Relaxed structures: Cmc21 Rb2Se3(010) on Cmc21 SrBi2Ta2O9(100)

1 cell of Rb2Se3(010) on 2 of SrBi2Ta2O9(100), with [001] along [01-1]; the film is strained by +0.1% and −0.9% in the plane and +0.4% along its normal. The learned potential PET-MAD placed the film on the substrate, for up to three pairs of terminations. DFT then relaxed up to 6 Å on each side of the interface, with the rest of the substrate held and the rest of the film rigid, and the same atoms of each slab alone.

The interface (16 Bi, 72 O, 20 Rb, 30 Se, 8 Sr and 16 Ta atoms), relaxed in r2SCAN+rVV10:
162
Lattice="5.518 5.5331 0 -5.518 5.5331 0 0 0 67.2" pbc="T T F"
O -1.363 5.213 7.537
O 4.155 5.213 7.537
O -4.125 5.875 7.537
O 1.394 5.875 7.537
Bi -0.221 0.95 8.646
Bi -2.981 4.596 8.634
Bi 2.537 4.596 8.634
Bi -0.221 6.483 8.646
O 0.115 4.758 9.947
O -2.646 6.312 9.947
O 2.872 6.312 9.947
O 0.115 10.291 9.947
O -1.224 2.709 11.687
O 1.533 2.82 11.693
Ta 0.074 4.178 11.747
Ta -2.684 6.886 11.748
Ta 2.834 6.886 11.748
O -1.224 8.242 11.687
O 1.533 8.353 11.693
Ta 0.074 9.712 11.747
O -1.313 5.49 12.208
O 4.205 5.49 12.208
O -4.073 5.575 12.207
O 1.445 5.575 12.207
Sr 0.033 1.392 13.824
O 0.132 3.922 13.824
Sr -2.725 4.141 13.824
Sr 2.792 4.141 13.824
Sr 0.034 6.925 13.824
O -2.627 7.144 13.824
O 2.891 7.144 13.824
O 0.132 9.455 13.824
O -1.349 5.449 15.537
O 4.169 5.449 15.537
O -4.108 5.617 15.537
O 1.41 5.617 15.537
O -1.154 2.648 15.925
O 1.605 2.885 15.925
Ta 0.073 4.16 15.926
Ta -2.685 6.906 15.926
Ta 2.832 6.906 15.926
O -1.154 8.182 15.925
O 1.605 8.418 15.925
Ta 0.073 9.693 15.926
O 0.152 4.501 17.774
O -2.607 6.566 17.774
O 2.911 6.565 17.774
O 0.152 10.034 17.774
Bi -0.213 1.216 18.769
Bi -2.972 4.317 18.769
Bi 2.546 4.317 18.769
Bi -0.213 6.749 18.769
O -1.463 2.712 19.981
O 1.296 2.821 19.981
O -1.463 5.478 20.046
O 4.055 5.479 20.046
O -4.222 5.588 20.046
O 1.296 5.588 20.046
O -1.463 8.245 19.981
O 1.296 8.354 19.981
Bi -0.213 3.983 21.257
Bi -2.972 7.083 21.257
Bi 2.546 7.083 21.257
Bi -0.213 9.516 21.257
O 0.152 1.734 22.252
O -2.607 3.799 22.252
O 2.911 3.799 22.252
O 0.152 7.267 22.252
Ta 0.074 1.393 24.1
Ta -2.685 4.14 24.1
Ta 2.833 4.14 24.1
O -1.154 5.415 24.101
O 4.364 5.415 24.101
O -3.913 5.651 24.101
O 1.605 5.651 24.101
Ta 0.073 6.926 24.1
O -1.349 2.682 24.489
O 1.41 2.851 24.489
O -1.349 8.215 24.489
O 1.41 8.384 24.489
O 0.132 1.156 26.202
Sr 0.033 4.158 26.202
O -2.627 4.377 26.202
O 2.891 4.378 26.202
O 0.132 6.689 26.202
Sr -2.725 6.908 26.202
Sr 2.792 6.908 26.202
Sr 0.034 9.691 26.202
O -1.312 2.722 27.843
O -1.349 8.234 27.887
O 1.43 8.362 27.904
O 1.424 2.829 27.989
O 4.319 5.457 28.213
Ta 0.063 1.378 28.274
Ta -2.665 4.151 28.261
Ta 2.851 4.162 28.255
O -1.199 5.46 28.284
O -3.962 5.618 28.297
O 1.564 5.602 28.316
Ta 0.09 6.958 28.366
O -2.555 3.734 30.101
O -0.119 1.703 30.151
O 3.033 3.853 30.158
O 0 7.286 30.174
Bi -0.014 3.62 31.057
Bi -2.329 7.565 31.199
Bi 2.151 8.346 31.846
O -4.271 4.668 32.213
O 1.47 2.765 32.29
Bi 4.729 4.997 32.268
O -1.454 3.427 32.587
O -1.132 8.511 32.624
Rb -2.873 5.652 34.341
Rb 1.047 4.19 34.548
Se 4.58 5.132 35.098
Se 1.856 7.722 35.097
Se -1.398 1.864 35.693
Se -1.269 7.379 36.706
Se 1.949 2.231 37.227
Se -0.933 5.087 37.264
Rb -4.328 4.339 37.828
Rb 2.384 5.601 38.071
Rb -0.362 2.809 39.794
Rb -1.573 7.129 40.013
Se 4.702 4.993 40.709
Se 1.805 7.859 40.719
Se -4.035 4.638 41.244
Se 1.478 4.638 42.08
Se 1.807 2.328 42.606
Se -0.823 4.997 42.611
Rb -1.571 1.595 43.311
Rb -0.36 8.345 43.528
Rb -3.121 5.576 45.226
Rb 1.186 4.363 45.445
Se 1.943 7.759 46.142
Se 4.564 5.092 46.152
Se -1.276 1.871 46.677
Se -1.281 7.404 47.513
Se 1.936 2.231 48.044
Se -0.952 5.095 48.038
Rb -4.33 4.362 48.743
Rb 2.399 5.578 48.961
Rb -0.362 2.809 50.659
Rb -1.573 7.129 50.878
Se 4.702 4.993 51.575
Se 1.805 7.859 51.585
Se -4.035 4.638 52.109
Se 1.478 4.638 52.945
Se 1.807 2.328 53.471
Se -0.823 4.997 53.476
Rb -1.571 1.595 54.176
Rb -0.36 8.345 54.393
Rb -3.094 5.599 56.076
Rb 1.165 4.332 56.276
Se 4.582 5.093 57.048
Se 1.913 7.766 57.047
Se -1.288 1.879 57.559
Se -1.319 7.387 58.45
Se 1.891 2.221 58.931
Se -0.949 5.078 58.923
Rb -4.21 4.477 59.557
Rb 2.296 5.468 59.648

The strained slab of Cmc21 Rb2Se3(010) alone (20 Rb and 30 Se atoms), relaxed in r2SCAN+rVV10:
50
Lattice="5.518 5.5331 0 -5.518 5.5331 0 0 0 38.4" pbc="T T F"
Rb 1.284 4.487 6.745
Rb -3.212 5.509 6.672
Se 4.555 5.1 7.36
Se 1.886 7.767 7.355
Se -1.313 1.886 7.819
Se -1.278 7.449 8.766
Se 1.915 2.25 9.265
Se -0.945 5.126 9.267
Rb 1.157 9.885 10.003
Rb 2.435 5.637 10.186
Rb -0.368 2.836 11.899
Rb -1.578 7.156 12.117
Se 4.696 5.019 12.814
Se 1.8 7.885 12.824
Se -4.041 4.665 13.349
Se 1.472 4.664 14.185
Se 1.801 2.355 14.71
Se -0.829 5.024 14.716
Rb -1.577 1.622 15.415
Rb -0.366 8.371 15.633
Rb -3.127 5.603 17.331
Rb 1.181 4.39 17.55
Se 1.937 7.786 18.247
Se 4.559 5.119 18.257
Se -1.282 1.898 18.782
Se -1.287 7.431 19.618
Se 1.93 2.257 20.148
Se -0.958 5.121 20.143
Rb -4.336 4.388 20.848
Rb 2.393 5.605 21.065
Rb -0.368 2.836 22.764
Rb -1.578 7.156 22.983
Se 4.696 5.019 23.68
Se 1.8 7.885 23.689
Se -4.041 4.665 24.214
Se 1.472 4.664 25.05
Se 1.801 2.355 25.576
Se -0.829 5.024 25.581
Rb -1.577 1.622 26.281
Rb -0.366 8.371 26.498
Rb -3.1 5.626 28.181
Rb 1.159 4.359 28.381
Se 4.577 5.119 29.152
Se 1.907 7.792 29.152
Se -1.293 1.905 29.663
Se -1.325 7.414 30.555
Se 1.885 2.248 31.035
Se -0.955 5.105 31.027
Rb -4.216 4.503 31.662
Rb 2.291 5.495 31.753
